Relaxed surfaces of Zr3Si (P42/n)

Miller indices refer to the conventional cell with roughly a = 11.0 Å, c = 5.4 Å. A slab's termination, or an adsorbate's site, needn't be the most stable one. Unless it was free, the lattice is the bulk crystal's, which may come from another functional.

A (110) slab with Zr32 beyond the crystal's formula (28 Si and 116 Zr atoms), relaxed in r2SCAN:
144
Lattice="10.8872 0 0 5.4436 15.5918 0 0 0 33.5618" pbc="T T F"
Zr 7.221 3.967 7.689
Zr 14.637 11.86 7.733
Zr 7.156 0.943 8.601
Zr 3.829 8.757 8.618
Zr 4.682 2.458 9.045
Zr 9.736 2.521 8.979
Zr 12.097 10.319 8.97
Zr 6.303 10.355 9.049
Zr 6.627 6.763 9.174
Zr 9.726 14.539 9.18
Zr 12.285 7.039 9.291
Zr 14.986 14.731 9.343
Zr 4.079 5.491 9.359
Zr 9.373 5.466 9.394
Zr 12.411 13.273 9.415
Zr 6.726 13.376 9.452
Zr 2.447 0.939 9.922
Zr 8.437 8.76 10.046
Zr 1.413 3.933 10.336
Zr 9.425 11.646 10.373
Zr 7.005 3.703 10.531
Zr 14.787 11.541 10.547
Si 8.389 1.28 10.996
Si 13.43 9.076 10.981
Zr 5.579 0.831 11.449
Zr 5.34 8.625 11.472
Zr 11.016 0.884 11.608
Si 5.571 5.833 11.641
Si 11.032 5.955 11.632
Zr 10.807 8.731 11.609
Si 10.741 13.675 11.637
Si 5.27 13.682 11.712
Zr 4.011 3.53 11.949
Zr 2.826 6.505 12.029
Zr 8.235 6.499 12.044
Zr 6.832 11.377 11.978
Zr 8.073 14.282 12.015
Zr 9.584 3.648 12.101
Zr 12.226 11.418 12.13
Zr 13.505 14.327 12.1
Zr 12.185 4.187 13.64
Zr 2.545 1.277 13.691
Zr 6.709 4.184 13.724
Zr 8.329 9.07 13.68
Zr 13.792 9.104 13.747
Zr 9.584 11.968 13.661
Zr 15.056 11.987 13.743
Zr 7.993 1.308 13.761
Si 5.208 1.912 14.069
Si 5.679 9.714 14.092
Si 10.675 1.941 14.166
Zr 5.29 6.947 14.191
Zr 10.723 6.937 14.208
Si 11.106 9.727 14.181
Zr 5.607 14.746 14.237
Zr 11.038 14.727 14.194
Si 2.508 6.526 14.808
Si 7.941 6.528 14.829
Si 8.376 14.312 14.811
Si 13.83 14.327 14.859
Zr 3.865 4.076 15.256
Zr 9.329 4.097 15.307
Zr 7.01 11.871 15.293
Zr 12.447 11.902 15.31
Zr 4.004 0.824 16.461
Zr 9.488 0.828 16.494
Zr 6.59 2.411 16.549
Zr 6.872 8.631 16.483
Zr 12.31 8.614 16.488
Zr 1.199 2.407 16.568
Zr 4.292 10.202 16.57
Zr 9.696 10.198 16.573
Zr 6.596 5.389 16.992
Zr 12.078 5.393 16.989
Zr 9.689 13.184 16.994
Zr 15.185 13.181 17.013
Zr 4.015 6.961 17.079
Zr 9.465 6.978 17.073
Zr 6.883 14.768 17.101
Zr 12.286 14.764 17.068
Zr 3.877 3.721 18.269
Zr 9.327 3.69 18.252
Zr 7.023 11.516 18.305
Zr 12.445 11.495 18.255
Si 7.944 1.265 18.703
Si 13.833 9.064 18.733
Si 2.511 1.28 18.751
Si 8.379 9.066 18.754
Zr 5.281 0.846 19.325
Zr 10.736 0.865 19.368
Si 10.668 5.864 19.381
Zr 5.597 8.645 19.371
Zr 11.051 8.655 19.354
Si 11.1 13.651 19.396
Si 5.208 5.878 19.47
Si 5.679 13.68 19.493
Zr 6.719 3.605 19.819
Zr 7.983 6.488 19.814
Zr 4.178 11.408 19.838
Zr 13.781 14.284 19.8
Zr 1.303 3.624 19.901
Zr 2.558 6.522 19.882
Zr 9.589 11.405 19.922
Zr 8.343 14.315 19.871
Zr 9.548 4.173 21.432
Zr 2.814 1.309 21.547
Zr 8.27 1.265 21.462
Zr 8.061 9.087 21.533
Zr 13.54 9.093 21.518
Zr 12.19 11.944 21.461
Zr 4.055 4.214 21.584
Zr 6.876 12.062 21.613
Si 5.618 1.91 21.85
Si 11.033 1.917 21.925
Si 10.742 9.637 21.929
Si 5.316 9.758 21.921
Zr 10.967 6.861 21.952
Zr 10.758 14.708 21.954
Zr 5.547 6.967 22.09
Zr 5.308 14.761 22.112
Si 8.344 6.516 22.581
Si 13.385 14.312 22.566
Zr 6.987 4.051 23.015
Zr 14.769 11.889 23.031
Zr 1.463 3.946 23.189
Zr 9.474 11.659 23.226
Zr 2.451 6.832 23.515
Zr 8.44 14.653 23.64
Zr 4.161 2.216 24.11
Zr 9.363 2.319 24.147
Zr 6.788 0.861 24.219
Zr 6.809 10.101 24.203
Zr 12.402 10.126 24.168
Zr 9.489 8.552 24.271
Zr 1.161 1.053 24.382
Zr 4.26 8.829 24.388
Zr 4.584 5.237 24.513
Zr 6.206 13.133 24.516
Zr 9.678 5.272 24.592
Zr 12.039 13.07 24.583
Zr 7.058 6.835 24.944
Zr 14.619 14.649 24.961
Zr 7.138 3.732 25.829
Zr 14.553 11.624 25.873

A (110) slab with Zr34 beyond the crystal's formula (28 Si and 118 Zr atoms), relaxed in r2SCAN:
146
Lattice="10.8872 0 0 0 15.5918 0 0 0 33.5618" pbc="T T F"
Zr 9.331 11.604 7.719
Zr 1.548 3.649 7.789
Zr 7.093 3.639 7.801
Zr 9.414 14.58 8.645
Zr 4.035 14.967 8.707
Zr 6.703 13.09 8.929
Zr 1.091 13.116 9.005
Zr 10.054 5.24 9.095
Zr 4.688 5.269 9.084
Zr 9.754 8.845 9.23
Zr 4.321 8.89 9.201
Zr 6.887 0.718 9.272
Zr 1.47 0.788 9.283
Zr 4.215 2.381 9.334
Zr 9.684 2.358 9.313
Zr 7.093 10.145 9.422
Zr 1.387 10.154 9.428
Zr 2.372 6.867 9.844
Zr 7.787 6.818 9.904
Zr 3.989 11.892 10.409
Zr 1.634 3.93 10.499
Zr 7.09 3.901 10.511
Zr 9.432 11.914 10.546
Si 2.574 14.316 10.955
Si 8.004 14.313 10.985
Zr 5.366 6.99 11.534
Zr 10.858 6.98 11.54
Si 5.305 9.767 11.62
Zr 5.33 14.708 11.561
Zr 10.77 14.724 11.556
Si 0.224 1.877 11.656
Si 5.667 1.866 11.668
Si 10.75 9.752 11.692
Zr 2.658 9.115 11.987
Zr 8.09 9.098 12.047
Zr 2.895 1.267 12.055
Zr 8.342 1.269 12.059
Zr 4.149 4.177 12.063
Zr 9.591 4.182 12.06
Zr 1.386 11.986 12.093
Zr 6.794 11.976 12.111
Zr 2.544 6.527 13.578
Zr 7.988 6.531 13.586
Zr 1.346 3.621 13.681
Zr 6.788 3.62 13.698
Zr 4.159 11.413 13.695
Zr 9.617 11.4 13.77
Zr 2.912 14.293 13.761
Zr 8.352 14.289 13.77
Si 5.217 5.882 14.109
Si 10.662 5.876 14.112
Si 0.238 13.664 14.149
Zr 5.31 0.861 14.212
Zr 10.755 0.866 14.211
Zr 0.16 8.646 14.214
Zr 5.595 8.663 14.188
Si 5.677 13.661 14.16
Si 2.53 1.273 14.826
Si 7.975 1.268 14.83
Si 8.381 9.042 14.832
Si 2.937 9.051 14.806
Zr 3.915 3.7 15.274
Zr 9.363 3.696 15.279
Zr 1.574 11.5 15.321
Zr 7.011 11.492 15.325
Zr 1.175 5.427 16.546
Zr 6.614 5.425 16.538
Zr 4.001 6.952 16.463
Zr 9.459 6.953 16.47
Zr 1.42 14.774 16.49
Zr 6.854 14.772 16.491
Zr 4.259 13.165 16.586
Zr 9.719 13.17 16.589
Zr 1.185 2.427 16.976
Zr 6.612 2.422 16.973
Zr 4.268 10.165 17.016
Zr 9.716 10.166 17.024
Zr 4.023 0.818 17.072
Zr 9.477 0.82 17.07
Zr 1.442 8.639 17.099
Zr 6.871 8.639 17.092
Zr 3.87 4.092 18.24
Zr 9.32 4.1 18.237
Zr 1.528 11.892 18.288
Zr 6.968 11.896 18.283
Si 7.95 6.549 18.73
Si 2.913 14.319 18.736
Si 8.356 14.323 18.732
Si 2.507 6.541 18.756
Zr 5.283 6.945 19.348
Zr 0.134 14.731 19.35
Si 5.205 1.927 19.413
Si 10.654 1.931 19.402
Zr 10.736 6.929 19.374
Si 5.668 9.716 19.45
Zr 5.576 14.725 19.351
Si 0.227 9.71 19.453
Zr 2.532 1.299 19.801
Zr 7.979 1.303 19.792
Zr 6.714 4.192 19.792
Zr 1.285 4.179 19.867
Zr 4.098 11.971 19.881
Zr 9.543 11.972 19.863
Zr 2.9 9.065 19.983
Zr 8.342 9.061 19.976
Zr 4.058 3.606 21.469
Zr 9.537 3.616 21.451
Zr 8.24 6.494 21.514
Zr 1.294 11.415 21.499
Zr 6.74 11.41 21.502
Zr 2.549 14.325 21.507
Zr 7.989 14.323 21.503
Zr 2.785 6.477 21.575
Si 0.139 5.825 21.942
Si 5.581 5.84 21.87
Si 5.219 13.715 21.906
Si 10.663 13.725 21.893
Zr 0.113 0.884 22.001
Zr 5.561 0.868 22.006
Zr 0.077 8.602 22.027
Zr 5.472 8.611 22.022
Si 2.869 1.276 22.606
Si 8.327 1.279 22.577
Zr 6.899 3.678 23.016
Zr 3.81 11.662 23.063
Zr 9.241 11.691 23.051
Zr 1.455 3.7 23.153
Zr 3.071 8.725 23.718
Zr 8.544 8.773 23.657
Zr 4.056 5.437 24.134
Zr 9.237 5.447 24.14
Zr 1.228 13.211 24.228
Zr 6.647 13.233 24.248
Zr 6.577 6.747 24.332
Zr 3.973 14.804 24.279
Zr 9.443 14.874 24.29
Zr 1.122 6.702 24.361
Zr 0.756 10.323 24.478
Zr 6.277 10.352 24.467
Zr 4.352 2.476 24.556
Zr 9.628 2.502 24.633
Zr 1.409 0.624 24.855
Zr 6.916 1.012 24.917
Zr 7 3.988 25.843
Zr 3.895 11.943 25.773
Zr 9.238 11.953 25.761

A (110) slab with Si3Zr beyond the crystal's formula (16 Si and 40 Zr atoms), relaxed in r2SCAN:
56
Lattice="5.4436 0 0 0 15.5918 0 0 0 27.6218" pbc="T T F"
Zr 1.455 4.119 7.752
Zr 3.988 11.915 7.752
Si 2.787 6.46 8.043
Si 2.656 14.256 8.043
Si 0.135 1.864 8.621
Zr 0.054 6.885 8.596
Si 5.309 9.66 8.621
Zr 5.39 14.681 8.596
Zr 2.808 1.267 8.99
Zr 2.636 9.063 8.99
Zr 4.124 4.178 9.165
Zr 1.319 11.974 9.165
Zr 1.3 3.61 10.732
Zr 4.143 11.406 10.732
Zr 2.575 6.489 10.783
Zr 2.869 14.285 10.783
Zr 5.29 0.852 11.197
Si 5.247 5.884 11.187
Zr 0.154 8.648 11.197
Si 0.197 13.68 11.187
Si 2.522 1.261 11.802
Si 2.922 9.057 11.802
Zr 3.926 3.699 12.343
Zr 1.517 11.495 12.343
Zr 4.032 6.99 13.545
Zr 1.411 14.786 13.545
Zr 1.175 5.399 13.634
Zr 4.269 13.195 13.634
Zr 1.175 2.397 13.988
Zr 4.269 10.192 13.988
Zr 4.032 0.806 14.076
Zr 1.411 8.602 14.076
Zr 3.926 4.097 15.279
Zr 1.517 11.893 15.279
Si 2.522 6.535 15.819
Si 2.922 14.331 15.819
Si 5.247 1.912 16.435
Zr 5.29 6.944 16.425
Si 0.197 9.708 16.435
Zr 0.154 14.74 16.425
Zr 2.575 1.307 16.838
Zr 2.869 9.103 16.838
Zr 1.3 4.185 16.89
Zr 4.143 11.981 16.89
Zr 4.124 3.618 18.456
Zr 1.319 11.414 18.456
Zr 2.808 6.529 18.632
Zr 2.636 14.325 18.632
Zr 0.054 0.911 19.025
Si 0.135 5.932 19.001
Zr 5.39 8.707 19.025
Si 5.309 13.728 19.001
Si 2.787 1.336 19.579
Si 2.656 9.131 19.579
Zr 1.455 3.677 19.87
Zr 3.988 11.473 19.87

A (110) slab (16 Si and 48 Zr atoms), relaxed in RPBE with the first 32 atoms held:
64
Lattice="5.4744 0 0 0 15.6926 0 0 0 29.4877" pbc="T T F"
Zr 1.489 7.141 6.286
Zr 3.985 14.987 6.286
Zr 4.466 5.427 6.615
Zr 1.008 13.274 6.615
Zr 1.316 0.706 6.817
Zr 4.159 8.553 6.817
Zr 4.126 2.31 6.938
Zr 1.348 10.156 6.938
Zr 1.531 4.101 7.945
Zr 3.943 11.947 7.945
Si 2.939 6.546 8.549
Si 2.535 14.392 8.549
Zr 0.165 6.963 9.139
Zr 5.309 14.81 9.139
Si 0.201 1.926 9.182
Si 5.274 9.773 9.182
Zr 2.86 1.278 9.576
Zr 4.158 4.199 9.627
Zr 2.614 9.124 9.576
Zr 1.316 12.046 9.627
Zr 1.317 3.634 11.28
Zr 2.589 6.551 11.332
Zr 4.158 11.48 11.28
Zr 2.886 14.397 11.332
Si 5.274 5.907 11.746
Si 0.201 13.754 11.746
Zr 5.326 0.87 11.757
Zr 0.148 8.716 11.757
Si 2.536 1.284 12.401
Si 2.938 9.13 12.401
Zr 3.935 3.722 12.891
Zr 1.539 11.568 12.891
Zr 4.05 7.023 14.106
Zr 1.425 14.869 14.106
Zr 1.191 5.432 14.198
Zr 4.284 13.278 14.198
Zr 1.184 2.424 14.57
Zr 4.291 10.27 14.57
Zr 4.056 0.81 14.662
Zr 1.418 8.656 14.662
Zr 3.939 4.114 15.861
Zr 1.535 11.96 15.861
Si 2.539 6.571 16.408
Si 2.935 14.417 16.408
Si 5.273 1.924 17.027
Zr 5.319 6.989 17.016
Si 0.201 9.77 17.027
Zr 0.155 14.835 17.016
Zr 2.585 1.311 17.427
Zr 2.889 9.157 17.427
Zr 1.304 4.214 17.48
Zr 4.171 12.06 17.48
Zr 4.141 3.637 19.069
Zr 1.334 11.483 19.069
Zr 2.817 6.57 19.236
Zr 2.657 14.416 19.236
Zr 0.054 0.91 19.629
Si 0.127 5.964 19.607
Zr 5.42 8.756 19.629
Si 5.348 13.811 19.607
Si 2.804 1.338 20.19
Si 2.67 9.185 20.19
Zr 1.455 3.695 20.48
Zr 4.019 11.542 20.48

A (110) slab with H added as an adsorbate (1 H, 32 Si and 96 Zr atoms), relaxed in RPBE with the first 64 atoms held:
129
Lattice="10.9488 0 0 0 15.6926 0 0 0 29.4877" pbc="T T F"
Zr 1.458 3.693 6.501
Zr 6.932 3.693 6.501
Zr 4.017 11.539 6.501
Zr 9.491 11.539 6.501
Si 2.801 1.334 6.8
Si 8.276 1.334 6.8
Si 2.673 9.181 6.8
Si 8.147 9.181 6.8
Zr 0.053 0.906 7.364
Zr 5.528 0.906 7.364
Si 0.134 5.962 7.383
Si 5.608 5.962 7.383
Zr 5.421 8.752 7.364
Zr 10.895 8.752 7.364
Si 5.34 13.808 7.383
Si 10.815 13.808 7.383
Zr 2.823 6.566 7.769
Zr 8.297 6.566 7.769
Zr 2.652 14.412 7.769
Zr 8.126 14.412 7.769
Zr 4.147 3.634 7.911
Zr 9.622 3.634 7.911
Zr 1.327 11.481 7.911
Zr 6.801 11.481 7.911
Zr 1.311 4.213 9.502
Zr 6.786 4.213 9.502
Zr 4.163 12.059 9.502
Zr 9.638 12.059 9.502
Zr 2.586 1.303 9.562
Zr 8.06 1.303 9.562
Zr 2.888 9.149 9.562
Zr 8.363 9.149 9.562
Si 5.274 1.939 9.963
Si 10.748 1.939 9.963
Zr 5.326 6.976 9.975
Zr 10.8 6.976 9.975
Si 0.201 9.785 9.963
Si 5.675 9.785 9.963
Zr 0.148 14.823 9.975
Zr 5.623 14.823 9.975
Si 2.536 6.562 10.618
Si 8.011 6.562 10.618
Si 2.938 14.409 10.618
Si 8.412 14.409 10.618
Zr 3.935 4.124 11.109
Zr 9.41 4.124 11.109
Zr 1.539 11.971 11.109
Zr 7.013 11.971 11.109
Zr 4.054 0.818 12.313
Zr 9.528 0.818 12.313
Zr 1.42 8.664 12.313
Zr 6.895 8.664 12.313
Zr 1.198 2.429 12.401
Zr 6.673 2.429 12.401
Zr 4.276 10.276 12.401
Zr 9.751 10.276 12.401
Zr 1.198 5.417 12.804
Zr 6.673 5.417 12.804
Zr 4.276 13.263 12.804
Zr 9.751 13.263 12.804
Zr 4.054 7.028 12.891
Zr 9.528 7.028 12.891
Zr 1.42 14.875 12.891
Zr 6.895 14.875 12.891
Zr 3.92 3.729 14.105
Zr 9.395 3.727 14.103
Zr 1.553 11.576 14.104
Zr 7.026 11.575 14.105
Si 2.525 1.29 14.588
Si 7.999 1.289 14.587
Si 2.947 9.137 14.594
Si 8.424 9.135 14.588
Zr 5.31 0.884 15.21
Zr 10.783 0.884 15.209
Si 5.278 5.908 15.246
Si 10.751 5.907 15.243
Zr 0.163 8.73 15.22
Zr 5.639 8.73 15.212
Si 0.197 13.756 15.245
Si 5.67 13.756 15.246
Zr 2.586 6.54 15.624
Zr 8.059 6.54 15.628
Zr 2.888 14.387 15.632
Zr 8.364 14.386 15.63
Zr 1.307 3.636 15.749
Zr 6.782 3.635 15.745
Zr 9.64 11.481 15.743
Zr 4.164 11.482 15.754
Zr 2.854 1.272 17.407
Zr 8.327 1.271 17.408
Zr 4.147 4.196 17.373
Zr 9.619 4.187 17.355
Zr 2.62 9.127 17.426
Zr 8.101 9.115 17.409
Zr 1.321 12.042 17.365
Zr 6.802 12.038 17.357
Si 0.187 1.914 17.803
Si 5.665 1.917 17.805
Zr 0.165 6.944 17.838
Zr 5.644 6.952 17.843
Si 5.295 9.762 17.816
Si 10.764 9.767 17.819
Zr 5.308 14.804 17.844
Zr 10.782 14.803 17.843
Si 8.411 6.534 18.426
Si 2.937 6.551 18.413
Si 2.536 14.39 18.426
Si 8.011 14.39 18.425
Zr 1.506 4.092 19.039
Zr 7.001 4.085 19.049
Zr 3.947 11.947 19.034
Zr 9.421 11.944 19.042
Zr 4.118 2.293 20.049
Zr 9.596 2.286 20.058
Zr 1.372 10.147 20.088
Zr 6.875 10.143 20.061
Zr 1.314 0.703 20.162
Zr 6.785 0.707 20.165
Zr 9.639 8.53 20.159
Zr 4.195 8.59 20.187
Zr 4.475 5.451 20.344
Zr 9.907 5.4 20.371
Zr 1.015 13.276 20.363
Zr 6.488 13.27 20.36
Zr 6.989 7.108 20.716
Zr 1.511 7.189 20.654
Zr 3.981 14.972 20.696
Zr 9.451 14.974 20.696
H 2.5 8.904 21.456

A (110) slab with H added as an adsorbate (1 H, 32 Si and 96 Zr atoms), relaxed in RPBE with the first 64 atoms held:
129
Lattice="10.9488 0 0 0 15.6926 0 0 0 29.4877" pbc="T T F"
Zr 1.458 3.693 6.501
Zr 6.932 3.693 6.501
Zr 4.017 11.539 6.501
Zr 9.491 11.539 6.501
Si 2.801 1.334 6.8
Si 8.276 1.334 6.8
Si 2.673 9.181 6.8
Si 8.147 9.181 6.8
Zr 0.053 0.906 7.364
Zr 5.528 0.906 7.364
Si 0.134 5.962 7.383
Si 5.608 5.962 7.383
Zr 5.421 8.752 7.364
Zr 10.895 8.752 7.364
Si 5.34 13.808 7.383
Si 10.815 13.808 7.383
Zr 2.823 6.566 7.769
Zr 8.297 6.566 7.769
Zr 2.652 14.412 7.769
Zr 8.126 14.412 7.769
Zr 4.147 3.634 7.911
Zr 9.622 3.634 7.911
Zr 1.327 11.481 7.911
Zr 6.801 11.481 7.911
Zr 1.311 4.213 9.502
Zr 6.786 4.213 9.502
Zr 4.163 12.059 9.502
Zr 9.638 12.059 9.502
Zr 2.586 1.303 9.562
Zr 8.06 1.303 9.562
Zr 2.888 9.149 9.562
Zr 8.363 9.149 9.562
Si 5.274 1.939 9.963
Si 10.748 1.939 9.963
Zr 5.326 6.976 9.975
Zr 10.8 6.976 9.975
Si 0.201 9.785 9.963
Si 5.675 9.785 9.963
Zr 0.148 14.823 9.975
Zr 5.623 14.823 9.975
Si 2.536 6.562 10.618
Si 8.011 6.562 10.618
Si 2.938 14.409 10.618
Si 8.412 14.409 10.618
Zr 3.935 4.124 11.109
Zr 9.41 4.124 11.109
Zr 1.539 11.971 11.109
Zr 7.013 11.971 11.109
Zr 4.054 0.818 12.313
Zr 9.528 0.818 12.313
Zr 1.42 8.664 12.313
Zr 6.895 8.664 12.313
Zr 1.198 2.429 12.401
Zr 6.673 2.429 12.401
Zr 4.276 10.276 12.401
Zr 9.751 10.276 12.401
Zr 1.198 5.417 12.804
Zr 6.673 5.417 12.804
Zr 4.276 13.263 12.804
Zr 9.751 13.263 12.804
Zr 4.054 7.028 12.891
Zr 9.528 7.028 12.891
Zr 1.42 14.875 12.891
Zr 6.895 14.875 12.891
Zr 3.921 3.73 14.106
Zr 9.398 3.73 14.107
Zr 1.554 11.576 14.104
Zr 7.031 11.574 14.107
Si 2.527 1.288 14.588
Si 8.001 1.29 14.588
Si 2.948 9.136 14.588
Si 8.424 9.134 14.586
Zr 5.31 0.882 15.21
Zr 10.786 0.882 15.211
Si 5.277 5.908 15.247
Si 10.754 5.911 15.249
Zr 0.165 8.73 15.213
Zr 5.639 8.726 15.209
Si 0.198 13.755 15.246
Si 5.672 13.754 15.246
Zr 2.586 6.543 15.639
Zr 8.059 6.539 15.632
Zr 2.891 14.383 15.632
Zr 8.365 14.386 15.628
Zr 1.309 3.632 15.745
Zr 6.783 3.635 15.747
Zr 4.165 11.479 15.743
Zr 9.64 11.482 15.744
Zr 2.855 1.269 17.41
Zr 8.33 1.271 17.409
Zr 4.146 4.191 17.363
Zr 9.626 4.192 17.363
Zr 2.619 9.116 17.412
Zr 8.09 9.118 17.403
Zr 1.323 12.035 17.369
Zr 6.8 12.037 17.363
Si 0.19 1.91 17.806
Si 5.666 1.917 17.804
Zr 5.629 6.956 17.842
Si 5.281 9.764 17.807
Si 10.749 9.758 17.805
Zr 5.314 14.807 17.841
Zr 10.785 14.797 17.845
Zr 0.165 6.954 17.853
Si 2.932 6.535 18.443
Si 8.404 6.539 18.434
Si 2.541 14.384 18.429
Si 8.015 14.386 18.423
Zr 1.525 4.078 19.048
Zr 7.006 4.089 19.031
Zr 3.959 11.943 19.039
Zr 9.418 11.935 19.051
Zr 4.117 2.294 20.052
Zr 9.596 2.29 20.056
Zr 6.817 10.142 20.056
Zr 1.332 10.155 20.062
Zr 1.315 0.692 20.167
Zr 6.792 0.704 20.163
Zr 4.156 8.542 20.164
Zr 9.615 8.541 20.182
Zr 4.471 5.418 20.371
Zr 9.935 5.399 20.359
Zr 1.023 13.259 20.367
Zr 6.497 13.278 20.365
Zr 6.949 7.125 20.701
Zr 1.479 7.16 20.704
Zr 3.989 14.978 20.694
Zr 9.456 14.965 20.692
H 0.381 8.809 21.444

A (110) slab with H added as an adsorbate (1 H, 32 Si and 96 Zr atoms), relaxed in RPBE with the first 64 atoms held:
129
Lattice="10.9488 0 0 0 15.6926 0 0 0 29.4877" pbc="T T F"
Zr 1.458 3.693 6.501
Zr 6.932 3.693 6.501
Zr 4.017 11.539 6.501
Zr 9.491 11.539 6.501
Si 2.801 1.334 6.8
Si 8.276 1.334 6.8
Si 2.673 9.181 6.8
Si 8.147 9.181 6.8
Zr 0.053 0.906 7.364
Zr 5.528 0.906 7.364
Si 0.134 5.962 7.383
Si 5.608 5.962 7.383
Zr 5.421 8.752 7.364
Zr 10.895 8.752 7.364
Si 5.34 13.808 7.383
Si 10.815 13.808 7.383
Zr 2.823 6.566 7.769
Zr 8.297 6.566 7.769
Zr 2.652 14.412 7.769
Zr 8.126 14.412 7.769
Zr 4.147 3.634 7.911
Zr 9.622 3.634 7.911
Zr 1.327 11.481 7.911
Zr 6.801 11.481 7.911
Zr 1.311 4.213 9.502
Zr 6.786 4.213 9.502
Zr 4.163 12.059 9.502
Zr 9.638 12.059 9.502
Zr 2.586 1.303 9.562
Zr 8.06 1.303 9.562
Zr 2.888 9.149 9.562
Zr 8.363 9.149 9.562
Si 5.274 1.939 9.963
Si 10.748 1.939 9.963
Zr 5.326 6.976 9.975
Zr 10.8 6.976 9.975
Si 0.201 9.785 9.963
Si 5.675 9.785 9.963
Zr 0.148 14.823 9.975
Zr 5.623 14.823 9.975
Si 2.536 6.562 10.618
Si 8.011 6.562 10.618
Si 2.938 14.409 10.618
Si 8.412 14.409 10.618
Zr 3.935 4.124 11.109
Zr 9.41 4.124 11.109
Zr 1.539 11.971 11.109
Zr 7.013 11.971 11.109
Zr 4.054 0.818 12.313
Zr 9.528 0.818 12.313
Zr 1.42 8.664 12.313
Zr 6.895 8.664 12.313
Zr 1.198 2.429 12.401
Zr 6.673 2.429 12.401
Zr 4.276 10.276 12.401
Zr 9.751 10.276 12.401
Zr 1.198 5.417 12.804
Zr 6.673 5.417 12.804
Zr 4.276 13.263 12.804
Zr 9.751 13.263 12.804
Zr 4.054 7.028 12.891
Zr 9.528 7.028 12.891
Zr 1.42 14.875 12.891
Zr 6.895 14.875 12.891
Zr 3.923 3.727 14.103
Zr 9.398 3.728 14.105
Zr 1.551 11.576 14.104
Zr 7.026 11.576 14.103
Si 2.526 1.288 14.588
Si 8 1.29 14.585
Si 2.947 9.136 14.59
Si 8.423 9.137 14.589
Zr 5.309 0.884 15.21
Zr 10.787 0.881 15.212
Si 5.277 5.908 15.243
Si 10.753 5.91 15.246
Zr 0.163 8.731 15.219
Zr 5.638 8.729 15.208
Si 0.198 13.753 15.249
Si 5.67 13.759 15.245
Zr 2.586 6.543 15.634
Zr 8.06 6.541 15.628
Zr 2.888 14.386 15.636
Zr 8.367 14.387 15.632
Zr 1.309 3.636 15.742
Zr 6.783 3.636 15.745
Zr 4.163 11.482 15.745
Zr 9.64 11.482 15.752
Zr 2.852 1.274 17.411
Zr 8.332 1.272 17.406
Zr 4.15 4.192 17.358
Zr 9.622 4.192 17.356
Zr 2.619 9.12 17.414
Zr 8.096 9.117 17.411
Zr 1.325 12.04 17.372
Zr 6.794 12.041 17.355
Si 0.19 1.917 17.806
Si 5.666 1.915 17.805
Zr 0.167 6.951 17.848
Zr 5.638 6.952 17.837
Si 5.286 9.755 17.802
Si 10.755 9.76 17.825
Zr 5.304 14.806 17.845
Zr 10.787 14.809 17.845
Si 2.936 6.542 18.429
Si 8.408 6.539 18.424
Si 2.536 14.394 18.442
Si 8.011 14.391 18.423
Zr 1.529 4.093 19.042
Zr 7.002 4.09 19.038
Zr 3.964 11.94 19.015
Zr 9.407 11.955 19.013
Zr 4.115 2.309 20.048
Zr 6.821 10.156 20.047
Zr 9.586 2.299 20.051
Zr 1.334 10.173 20.117
Zr 1.313 0.734 20.172
Zr 6.795 0.7 20.165
Zr 4.158 8.531 20.168
Zr 9.626 8.528 20.17
Zr 4.457 5.422 20.371
Zr 9.927 5.42 20.364
Zr 1.067 13.211 20.413
Zr 6.492 13.271 20.358
Zr 1.498 7.09 20.707
Zr 6.956 7.143 20.687
Zr 3.978 14.993 20.688
Zr 9.466 14.968 20.679
H 1.225 11.559 21.594
